Relaxed crystal structures

CdPdIr2O6 (Cmmm), relaxed in r2SCAN:
{"group": "Cmmm", "cell": {"a": 7.126, "b": 10.288, "c": 3.175}, "sites": [["Cd", "2a", 0, 0, 0], ["Pd", "2b", 0.5, 0, 0], ["Ir", "4f", 0.25, 0.25, 0.5], ["O", "4j", 0, 0.1696, 0.5], ["O", "8p", 0.205, 0.3674, 0]]}

AgPt3O6 (Cmmm), relaxed in r2SCAN:
{"group": "Cmmm", "cell": {"a": 7.25, "b": 10.335, "c": 3.119}, "sites": [["Ag", "2a", 0, 0, 0], ["Pt", "2b", 0.5, 0, 0], ["Pt", "4f", 0.25, 0.25, 0.5], ["O", "4j", 0, 0.1644, 0.5], ["O", "8p", 0.2019, 0.3698, 0]]}

CaPb2PdO6 (Cmmm), relaxed in r2SCAN:
{"group": "Cmmm", "cell": {"a": 7.552, "b": 10.702, "c": 3.447}, "sites": [["Ca", "2a", 0, 0, 0], ["Pd", "2b", 0.5, 0, 0], ["Pb", "4f", 0.25, 0.25, 0.5], ["O", "4j", 0, 0.1518, 0.5], ["O", "8p", 0.1966, 0.3754, 0]]}

CaPb2AuO6 (Cmmm), relaxed in r2SCAN:
{"group": "Cmmm", "cell": {"a": 7.609, "b": 10.73, "c": 3.605}, "sites": [["Ca", "2a", 0, 0, 0], ["Au", "2b", 0.5, 0, 0], ["Pb", "4f", 0.25, 0.25, 0.5], ["O", "4j", 0, 0.149, 0.5], ["O", "8p", 0.1936, 0.3746, 0]]}

CaAgPb2O6 (Cmmm), relaxed in r2SCAN:
{"group": "Cmmm", "cell": {"a": 7.674, "b": 10.893, "c": 3.439}, "sites": [["Ca", "2a", 0, 0, 0], ["Ag", "2b", 0.5, 0, 0], ["Pb", "4f", 0.25, 0.25, 0.5], ["O", "4j", 0, 0.1542, 0.5], ["O", "8p", 0.2009, 0.3734, 0]]}

CaPb2AuO6 (Cmmm), relaxed in PBEsol:
{"group": "Cmmm", "cell": {"a": 7.587, "b": 10.711, "c": 3.604}, "sites": [["Ca", "2a", 0, 0, 0], ["Au", "2b", 0.5, 0, 0], ["Pb", "4f", 0.25, 0.25, 0.5], ["O", "4j", 0, 0.1474, 0.5], ["O", "8p", 0.1941, 0.3755, 0]]}

Pb2YPdO6 (Cmmm), relaxed in r2SCAN:
{"group": "Cmmm", "cell": {"a": 7.489, "b": 10.704, "c": 3.597}, "sites": [["Y", "2a", 0, 0, 0], ["Pd", "2b", 0.5, 0, 0], ["Pb", "4f", 0.25, 0.25, 0.5], ["O", "4j", 0, 0.1342, 0.5], ["O", "8p", 0.2009, 0.376, 0]]}

BaPb2AuO6 (Cmmm), relaxed in PBEsol:
{"group": "Cmmm", "cell": {"a": 7.785, "b": 11.049, "c": 3.692}, "sites": [["Ba", "2a", 0, 0, 0], ["Au", "2b", 0.5, 0, 0], ["Pb", "4f", 0.25, 0.25, 0.5], ["O", "4j", 0, 0.1674, 0.5], ["O", "8p", 0.1869, 0.3737, 0]]}

Pb2CdAuO6 (Cmmm), relaxed in PBEsol:
{"group": "Cmmm", "cell": {"a": 7.66, "b": 10.64, "c": 3.551}, "sites": [["Cd", "2a", 0, 0, 0], ["Au", "2b", 0.5, 0, 0], ["Pb", "4f", 0.25, 0.25, 0.5], ["O", "4j", 0, 0.1441, 0.5], ["O", "8p", 0.1906, 0.3746, 0]]}

AgPb2CdO6 (Cmmm), relaxed in r2SCAN:
{"group": "Cmmm", "cell": {"a": 7.733, "b": 10.809, "c": 3.413}, "sites": [["Cd", "2a", 0, 0, 0], ["Ag", "2b", 0.5, 0, 0], ["Pb", "4f", 0.25, 0.25, 0.5], ["O", "4j", 0, 0.1487, 0.5], ["O", "8p", 0.1932, 0.372, 0]]}

AgPb2HgO6 (Cmmm), relaxed in r2SCAN:
{"group": "Cmmm", "cell": {"a": 7.833, "b": 10.868, "c": 3.413}, "sites": [["Hg", "2a", 0, 0, 0], ["Ag", "2b", 0.5, 0, 0], ["Pb", "4f", 0.25, 0.25, 0.5], ["O", "4j", 0, 0.1514, 0.5], ["O", "8p", 0.1875, 0.37, 0]]}

SrPb2AuO6 (Cmmm), relaxed in r2SCAN:
{"group": "Cmmm", "cell": {"a": 7.689, "b": 10.88, "c": 3.657}, "sites": [["Sr", "2a", 0, 0, 0], ["Au", "2b", 0.5, 0, 0], ["Pb", "4f", 0.25, 0.25, 0.5], ["O", "4j", 0, 0.1584, 0.5], ["O", "8p", 0.1907, 0.3738, 0]]}

SrAgBi2O6 (Cmmm), relaxed in PBEsol:
{"group": "Cmmm", "cell": {"a": 7.843, "b": 10.999, "c": 3.611}, "sites": [["Sr", "2a", 0, 0, 0], ["Ag", "2b", 0.5, 0, 0], ["Bi", "4f", 0.25, 0.25, 0.5], ["O", "4j", 0, 0.1563, 0.5], ["O", "8p", 0.1878, 0.3721, 0]]}

SrAgBi2O6 (Cmmm), relaxed in r2SCAN:
{"group": "Cmmm", "cell": {"a": 7.879, "b": 11.083, "c": 3.592}, "sites": [["Sr", "2a", 0, 0, 0], ["Ag", "2b", 0.5, 0, 0], ["Bi", "4f", 0.25, 0.25, 0.5], ["O", "4j", 0, 0.1591, 0.5], ["O", "8p", 0.1894, 0.3707, 0]]}
